Relaxed crystal structures

Y3Os8B6 (Fmmm), relaxed in r2SCAN+rVV10:
{"group": "Fmmm", "cell": {"a": 5.482, "b": 9.475, "c": 17.617}, "sites": [["Y", "4a", 0, 0, 0], ["Y", "8i", 0, 0, 0.1788], ["Os", "8f", 0.25, 0.25, 0.25], ["Os", "8i", 0, 0, 0.4206], ["Os", "16j", 0.25, 0.25, 0.0903], ["B", "8h", 0, 0.317, 0], ["B", "16m", 0, 0.1493, 0.3249]]}

OsB (P-6m2), relaxed in r2SCAN+rVV10:
{"group": "P-6m2", "cell": {"a": 2.876, "c": 2.863}, "sites": [["Os", "1a", 0, 0, 0], ["B", "1d", "1/3", "2/3", 0.5]]}

BaOs2B2 (I4/mmm), relaxed in r2SCAN+rVV10:
{"group": "I4/mmm", "cell": {"a": 4.039, "c": 11.14}, "sites": [["Ba", "2a", 0, 0, 0], ["Os", "4d", 0, 0.5, 0.25], ["B", "4e", 0, 0, 0.3027]]}

CsOs2B2 (I4/mmm), relaxed in r2SCAN:
{"group": "I4/mmm", "cell": {"a": 3.969, "c": 13.3}, "sites": [["Cs", "2a", 0, 0, 0], ["Os", "4d", 0, 0.5, 0.25], ["B", "4e", 0, 0, 0.298]]}

LiOsB (P4/nmm), relaxed in r2SCAN+rVV10:
{"group": "P4/nmm", "origin": 2, "cell": {"a": 4.019, "c": 4.814}, "sites": [["Os", "2a", 0.75, 0.25, 0], ["B", "2c", 0.25, 0.25, 0.1149], ["Li", "2c", 0.25, 0.25, 0.5932]]}

YCo2B2 (I4/mmm), relaxed in r2SCAN+rVV10:
{"group": "I4/mmm", "cell": {"a": 3.525, "c": 9.37}, "sites": [["Y", "2a", 0, 0, 0], ["Co", "4d", 0, 0.5, 0.25], ["B", "4e", 0, 0, 0.3462]]}

YOs2Si2 (I4/mmm), relaxed in r2SCAN+rVV10:
{"group": "I4/mmm", "cell": {"a": 4.151, "c": 9.606}, "sites": [["Y", "2a", 0, 0, 0], ["Os", "4d", 0, 0.5, 0.25], ["Si", "4e", 0, 0, 0.3711]]}

SrOsB (P4/nmm), relaxed in r2SCAN+rVV10:
{"group": "P4/nmm", "origin": 2, "cell": {"a": 4.043, "c": 8.727}, "sites": [["Os", "2a", 0.75, 0.25, 0], ["B", "2c", 0.25, 0.25, 0.0693], ["Sr", "2c", 0.25, 0.25, 0.713]]}

CaOsB (P4/nmm), relaxed in r2SCAN:
{"group": "P4/nmm", "origin": 2, "cell": {"a": 4.015, "c": 8.079}, "sites": [["Os", "2a", 0.75, 0.25, 0], ["B", "2c", 0.25, 0.25, 0.0785], ["Ca", "2c", 0.25, 0.25, 0.7111]]}

BaOsB (P4/nmm), relaxed in r2SCAN:
{"group": "P4/nmm", "origin": 2, "cell": {"a": 4.097, "c": 9.63}, "sites": [["Os", "2a", 0.75, 0.25, 0], ["B", "2c", 0.25, 0.25, 0.0579], ["Ba", "2c", 0.25, 0.25, 0.7277]]}

Os2B3 (P63/mmc), relaxed in r2SCAN+rVV10:
{"group": "P6_3/mmc", "cell": {"a": 2.922, "c": 12.862}, "sites": [["Os", "4f", "1/3", "2/3", 0.1399], ["B", "4f", "1/3", "2/3", 0.531], ["B", "2d", "1/3", "2/3", 0.75]]}

RaOs2B2 (I4/mmm), relaxed in r2SCAN+rVV10:
{"group": "I4/mmm", "cell": {"a": 4.056, "c": 11.476}, "sites": [["Ra", "2a", 0, 0, 0], ["Os", "4d", 0, 0.5, 0.25], ["B", "4e", 0, 0, 0.2997]]}

BaOs2B2 (I4/mmm), relaxed in PBEsol:
{"group": "I4/mmm", "cell": {"a": 4.029, "c": 11.055}, "sites": [["Ba", "2a", 0, 0, 0], ["Os", "4d", 0, 0.5, 0.25], ["B", "4e", 0, 0, 0.3037]]}
